Relaxed surfaces of MnTcO3 (R3c)

Miller indices refer to the conventional cell with roughly a = 5.2 Å, c = 13.8 Å. A slab's termination, or an adsorbate's site, needn't be the most stable one. Unless it was free, the lattice is the bulk crystal's, which may come from another functional.

A (01-12) slab (6 Mn, 18 O and 6 Tc atoms), relaxed in r2SCAN+U with the first 10 atoms held:
30
Lattice="5.2853 0 0 0 5.4954 0 0 0 24.3589" pbc="T T F"
O 1.999 2.669 11.027
O 0.643 5.417 11.027
Mn 2.643 0.418 11.299
Mn 0 3.165 11.299
O 4.243 1.749 12.405
O 3.685 4.496 12.405
Tc 0 0.137 12.946
Tc 2.643 2.884 12.946
O 1.686 1.13 13.332
O 0.957 3.878 13.332
O 3.29 2.285 7.273
O 4.639 5.033 7.273
Mn 2.765 0.291 7.518
Mn 5.164 3.039 7.518
O 1.009 1.548 8.478
O 1.634 4.295 8.478
Tc 2.647 2.659 9.063
Tc 5.281 5.406 9.063
O 3.596 0.893 9.555
O 4.332 3.64 9.555
O 4.578 0.103 14.867
O 3.349 2.85 14.868
Mn 2.544 0.585 15.129
Mn 0.098 3.334 15.129
O 1.108 1.913 16.266
O 1.534 4.661 16.266
Tc 5.172 0.348 16.683
Tc 2.755 3.095 16.683
O 3.716 1.494 17.173
O 4.211 4.242 17.172

A (11-20) slab (8 Mn, 24 O and 8 Tc atoms), relaxed in r2SCAN+U:
40
Lattice="5.4954 0 0 0.4123 7.6134 0 0 0 24.452" pbc="T T F"
O 4.752 7.144 7.31
O 1.076 4.041 7.479
O 2.714 1.856 7.701
Mn 0.41 2.158 8.223
Mn 0.622 5.955 8.163
Tc 2.869 0.004 8.285
Tc 2.74 3.701 8.365
O 2.858 5.664 8.786
O 0.877 0.366 9.169
O 4.5 3.192 9.331
O 3.6 0.294 10.036
O 1.792 3.21 9.971
O 5.63 5.644 10.217
Mn 3.317 5.897 10.843
Tc 5.604 3.778 10.901
Tc 5.874 7.54 10.884
Mn 3.23 2.096 10.97
O 5.413 1.835 11.527
O 3.87 4.171 11.851
O 1.967 7.017 11.932
O 4.715 7.018 12.52
O 1.123 4.171 12.6
O 2.666 1.834 12.925
Mn 0.483 2.096 13.482
Tc 2.857 3.778 13.551
Mn 0.569 5.896 13.609
Tc 3.126 7.54 13.568
O 2.882 5.644 14.235
O 0.853 0.294 14.416
O 4.54 3.209 14.481
O 1.753 3.192 15.12
O 3.624 0.366 15.284
O 5.604 5.663 15.666
Tc 5.487 3.7 16.087
Tc 0.121 0.003 16.167
Mn 3.157 2.158 16.228
Mn 3.37 5.954 16.289
O 5.464 1.855 16.75
O 3.823 4.039 16.973
O 2.004 7.141 17.142

A (01-15) slab (10 Mn, 30 O and 10 Tc atoms), relaxed in r2SCAN+U with the first 20 atoms held:
50
Lattice="5.2853 0 0 2.6426 8.8929 0 0 0 25.8776" pbc="T T F"
O 3.286 5.147 10.749
O 4.328 0.286 10.997
Mn 5.285 5.479 11.207
Tc 5.285 2.037 11.399
O 6.327 3.725 11.601
O 4.642 7.631 11.925
O 3.6 2.769 12.173
Mn 2.643 7.963 12.383
Tc 2.643 4.52 12.575
O 6.886 6.209 12.777
O 0.643 1.221 13.101
O 4.328 5.253 13.349
Mn 2.643 1.553 13.559
Tc 5.285 7.004 13.751
O 6.327 8.692 13.953
O 1.999 3.704 14.277
O 3.6 7.736 14.526
Mn 5.285 4.036 14.736
Tc 5.285 0.594 14.928
O 4.243 2.282 15.129
O 5.362 2.197 7.098
O 7.199 6.504 7.252
Mn 5.377 7.127 7.713
O 4.321 5.173 7.974
Tc 5.375 3.643 8.09
O 3.296 0.117 8.416
Mn 5.265 0.557 8.596
O 1.778 4.109 8.661
Tc 2.625 5.984 8.893
O 3.698 7.697 9.025
O 4.635 2.782 9.619
O 6.271 6.669 9.832
Mn 2.654 3.021 10.151
Tc 5.309 8.465 10.161
O 1.549 1.271 10.315
O 5.899 6.113 15.431
Mn 2.603 6.412 15.721
O 1.627 1.36 15.854
Tc 2.674 3.118 16.17
O 3.715 4.78 16.34
O 7.333 8.671 16.65
O 6.236 3.822 17.007
Mn 2.847 0.305 17.28
Tc 5.266 5.673 17.311
Mn 5.465 1.989 17.658
O 3.469 2.224 17.721
O 6.929 6.444 17.951
Tc 3.193 7.466 18.165
O 1.178 0.277 18.506
O 4.267 6.18 18.897

A (0001) slab (6 Mn, 18 O and 6 Tc atoms, net moment 0.1 μB), relaxed in r2SCAN+U with the first 10 atoms held:
30
Lattice="5.2853 0 0 -2.6426 4.5772 0 0 0 27.4701" pbc="T T F"
Tc 0 3.051 11.79
O 0.643 1.477 12.831
O -1.686 3.282 12.831
O 1.042 4.396 12.831
Mn 2.643 1.526 13.395
Tc 0 0 14.076
O 1.686 0.23 15.116
O 4.243 1.345 15.116
O 1.999 3.002 15.116
Mn 0 3.051 15.68
Tc 0 0 7.789
O 3.484 0.178 8.149
O 1.055 1.471 8.149
O 3.389 2.928 8.149
Mn 0 3.051 8.98
Tc 2.643 1.526 9.432
O -0.975 1.745 10.518
O 1.619 2.861 10.518
O -0.644 4.549 10.518
Mn 0 0 11.121
Tc 2.643 1.526 16.38
O 0.944 1.678 17.404
O -1.662 2.921 17.404
O 0.718 4.556 17.404
Mn 0 0 18.384
Tc 0 3.051 18.638
O -0.673 1.55 19.578
O 1.637 3.219 19.578
O -0.963 4.385 19.578
Mn 2.643 1.526 19.722

A (11-23) slab (10 Mn, 30 O and 10 Tc atoms), relaxed in r2SCAN+U with the first 15 atoms held:
50
Lattice="5.4954 0 0 2.5416 8.7944 0 0 0 25.5378" pbc="T T F"
O 0.334 0.092 10.931
O 1.955 5.548 10.857
Mn 3.578 0.554 11.455
Tc 5.838 6.254 11.795
Mn 6.325 2.936 12.598
O 3.081 3.634 12.632
O 4.084 6.949 12.558
O 2.161 1.015 12.903
O 6.831 7.606 12.873
Tc 3.091 8.636 12.939
O 4.909 1.518 13.145
O 5.829 4.857 13.218
Mn 3.578 5.319 13.742
Tc 3.297 2.224 14.083
O 1.542 2.919 14.846
O 4.299 7.036 7.068
Tc 3.036 6.055 7.903
Mn 3.514 2.246 8.123
O 5.501 2.871 8.099
O 6.722 6.367 8.084
O 4.552 0.288 8.325
Tc 5.519 7.951 8.396
O 1.975 0.852 8.493
O 3.069 4.285 8.568
Mn 6.105 4.495 9.141
Tc 5.827 1.462 9.414
O 4.077 2.187 10.297
O 5.561 7.701 10.325
Mn 3.359 6.989 10.404
O 1.351 2.86 10.511
O 4.723 5.048 10.616
Tc 3.11 3.877 10.685
Mn 6.407 7.629 14.903
O 3.108 8.463 14.933
O 4.286 3.534 15.177
Tc 6.027 4.59 15.238
O 2.158 5.787 15.183
O 3.312 0.778 15.436
O 4.909 6.269 15.38
Mn 1.026 1.412 16.173
Tc 3.374 7.02 16.409
Mn 3.855 3.774 17.246
O 5.873 4.296 17.168
O 7.081 7.62 17.161
O 4.503 8.283 17.35
Tc 3.524 0.644 17.36
O 5.146 1.373 17.615
O 2.566 2.196 17.592
O 3.254 5.604 17.775
Mn 6.741 5.811 17.951
